Relaxed surfaces of Pt5Sn2 (P4/mmm)

Miller indices refer to the conventional cell with roughly a = 4.1 Å, c = 7.6 Å. A slab's termination, or an adsorbate's site, needn't be the most stable one. Unless it was free, the lattice is the bulk crystal's, which may come from another functional.

A (001) slab (10 Pt and 4 Sn atoms), relaxed in r2SCAN:
14
Lattice="5.6934 0 0 0 5.6934 0 0 0 21.8628" pbc="T T F"
Sn 0 0 7.37
Pt 1.497 1.497 8.977
Pt 4.196 1.497 8.977
Pt 1.497 4.196 8.977
Pt 4.196 4.196 8.977
Pt 0 0 10.814
Sn 2.847 0 10.931
Sn 0 2.847 10.931
Pt 2.847 2.847 11.049
Pt 1.349 1.349 12.886
Pt 4.344 1.349 12.886
Pt 1.349 4.344 12.886
Pt 4.344 4.344 12.886
Sn 2.847 2.847 14.493

A (001) slab with H added as an adsorbate (1 H, 10 Pt and 4 Sn atoms), relaxed in r2SCAN with the first 9 atoms held:
15
Lattice="5.6934 0 0 0 5.6934 0 0 0 21.8628" pbc="T T F"
Sn 0 0 6.12
Pt 1.497 1.497 7.727
Pt 4.196 1.497 7.727
Pt 1.497 4.196 7.727
Pt 4.196 4.196 7.727
Pt 0 0 9.564
Sn 2.847 0 9.681
Sn 0 2.847 9.681
Pt 2.847 2.847 9.799
Pt 1.341 1.361 11.631
Pt 1.341 4.332 11.631
Pt 4.308 1.394 11.694
Pt 4.308 4.3 11.694
H 4.715 0 12.65
Sn 2.763 2.847 13.315

A (001) slab with H added as an adsorbate (1 H, 10 Pt and 4 Sn atoms), relaxed in r2SCAN with the first 9 atoms held:
15
Lattice="5.6934 0 0 0 5.6934 0 0 0 21.8628" pbc="T T F"
Sn 0 0 6.12
Pt 1.497 1.497 7.727
Pt 4.196 1.497 7.727
Pt 1.497 4.196 7.727
Pt 4.196 4.196 7.727
Pt 0 0 9.564
Sn 2.847 0 9.681
Sn 0 2.847 9.681
Pt 2.847 2.847 9.799
Pt 1.367 1.367 11.64
Pt 4.336 1.363 11.668
Pt 1.363 4.336 11.668
Pt 4.313 4.313 11.677
H 5.439 5.439 12.355
Sn 2.825 2.825 13.308

A (001) slab with H added as an adsorbate (1 H, 10 Pt and 4 Sn atoms), relaxed in r2SCAN with the first 9 atoms held:
15
Lattice="5.6934 0 0 0 5.6934 0 0 0 21.8628" pbc="T T F"
Sn 0 0 6.12
Pt 1.497 1.497 7.727
Pt 4.196 1.497 7.727
Pt 1.497 4.196 7.727
Pt 4.196 4.196 7.727
Pt 0 0 9.564
Sn 2.847 0 9.681
Sn 0 2.847 9.681
Pt 2.847 2.847 9.799
Pt 1.365 1.365 11.666
Pt 4.328 1.365 11.666
Pt 1.365 4.328 11.666
Pt 4.328 4.328 11.666
H 0 0 12.222
Sn 2.847 2.847 13.308

A (001) slab with H added as an adsorbate (1 H, 10 Pt and 4 Sn atoms), relaxed in r2SCAN with the first 9 atoms held:
15
Lattice="5.6934 0 0 0 5.6934 0 0 0 21.8628" pbc="T T F"
Sn 0 0 6.12
Pt 1.497 1.497 7.727
Pt 4.196 1.497 7.727
Pt 1.497 4.196 7.727
Pt 4.196 4.196 7.727
Pt 0 0 9.564
Sn 2.847 0 9.681
Sn 0 2.847 9.681
Pt 2.847 2.847 9.799
Pt 1.35 1.35 11.65
Pt 4.345 1.35 11.65
Pt 1.35 4.345 11.65
Pt 4.345 4.345 11.65
Sn 2.848 2.848 13.214
H 2.846 2.846 14.929
